Relaxed structures: Sn(100) on BaO(001) (rock salt structure)

The metal film is strained to fit the substrate, and the learned potential PET-MAD placed it. DFT then relaxed the substrate's upper half and the film's two nearest planes, with the rest of the film rigid.

The strained film alone (40 Sn atoms), relaxed in r2SCAN+rVV10:
40
Lattice="3.9016 7.8033 0 -7.8033 7.8033 0 0 0 28.8443" pbc="T T F"
Sn 0.572 7.441 14.339
Sn -3.31 11.618 14.316
Sn -1.023 2.209 14.424
Sn 1.353 4.317 14.416
Sn -1.801 5.336 14.424
Sn -4.875 5.904 14.431
Sn -2.619 8.451 14.424
Sn -5.679 9.025 14.42
Sn -0.18 10.562 14.397
Sn -4.157 14.703 14.426
Sn 0.572 7.468 17.316
Sn -0.204 10.593 17.326
Sn -3.366 11.592 17.292
Sn -1.021 2.252 17.353
Sn 1.357 4.353 17.353
Sn -1.817 5.37 17.353
Sn -4.896 5.903 17.366
Sn -2.588 8.482 17.356
Sn -5.672 9.024 17.35
Sn -4.149 14.723 17.361
Sn -0.912 1.729 20.33
Sn -1.692 4.85 20.33
Sn 1.234 4.85 20.33
Sn -5.008 6.411 20.33
Sn -2.472 7.971 20.33
Sn 0.454 7.971 20.33
Sn -5.789 9.532 20.33
Sn -3.253 11.093 20.33
Sn -0.326 11.093 20.33
Sn -4.033 14.214 20.33
Sn -1.107 2.509 23.263
Sn 1.429 4.07 23.263
Sn -4.813 5.631 23.263
Sn -1.887 5.63 23.263
Sn 0.649 7.191 23.263
Sn 3.575 7.191 23.263
Sn -5.594 8.752 23.263
Sn -2.667 8.752 23.263
Sn -0.131 10.312 23.263
Sn -3.448 11.873 23.263

The substrate's slab alone (18 Ba and 18 O atoms), relaxed in r2SCAN+rVV10:
36
Lattice="3.9016 7.8033 0 -7.8033 7.8033 0 0 0 28.8443" pbc="T T F"
Ba -1.952 5.848 5.5
Ba 1.949 5.848 5.5
Ba -5.854 9.75 5.5
Ba -1.952 9.75 5.5
Ba 1.949 9.75 5.5
Ba -1.952 13.652 5.5
O -0.027 3.886 5.595
O -3.928 7.787 5.595
O -0.027 7.787 5.595
O 3.875 7.787 5.595
O -3.928 11.689 5.595
O -0.027 11.689 5.595
Ba 0 0 8.231
O -1.951 1.951 8.231
Ba -3.902 3.902 8.231
Ba 0 3.902 8.231
O -5.853 5.852 8.231
O -1.951 5.852 8.231
O 1.951 5.852 8.231
Ba -3.902 7.803 8.231
Ba 0 7.803 8.231
O -5.853 9.754 8.231
O -1.951 9.754 8.231
Ba -3.902 11.705 8.231
O -3.879 3.908 10.861
O 0.023 3.908 10.861
O -7.78 7.81 10.861
O -3.879 7.81 10.861
O 0.023 7.81 10.861
O -3.879 11.711 10.861
Ba -1.954 5.853 10.954
Ba 1.948 5.853 10.954
Ba -5.856 9.755 10.954
Ba -1.954 9.755 10.954
Ba 1.948 9.755 10.954
Ba -1.954 13.656 10.954

The strained film alone (40 Sn atoms), relaxed in r2SCAN+rVV10:
40
Lattice="3.9016 7.8033 0 -7.8033 7.8033 0 0 0 28.8443" pbc="T T F"
Sn -1.234 1.977 13.215
Sn 1.077 4.623 13.214
Sn -2.014 5.099 13.215
Sn -5.166 6.183 13.214
Sn 0.296 7.744 13.214
Sn -2.794 8.22 13.215
Sn -5.946 9.305 13.214
Sn -0.484 10.865 13.214
Sn -3.574 11.341 13.215
Sn -4.355 14.463 13.215
Sn -1.272 2.31 16.131
Sn 1.119 4.287 16.13
Sn -2.053 5.431 16.131
Sn -5.124 5.848 16.13
Sn 3.409 6.992 16.131
Sn 0.339 7.408 16.13
Sn -2.833 8.553 16.131
Sn -5.904 8.969 16.13
Sn -0.442 10.53 16.13
Sn -3.613 11.674 16.131
Sn -1.154 1.735 19.104
Sn -1.934 4.857 19.104
Sn 0.992 4.857 19.104
Sn -5.25 6.417 19.104
Sn -2.714 7.978 19.104
Sn 0.212 7.978 19.104
Sn -6.031 9.539 19.104
Sn -3.495 11.099 19.104
Sn -0.568 11.099 19.104
Sn -4.275 14.221 19.104
Sn -1.349 2.516 22.038
Sn 1.187 4.076 22.038
Sn -5.055 5.637 22.038
Sn -2.129 5.637 22.038
Sn 0.407 7.198 22.038
Sn 3.333 7.198 22.038
Sn -5.835 8.758 22.038
Sn -2.909 8.758 22.038
Sn -0.373 10.319 22.038
Sn -3.69 11.88 22.038
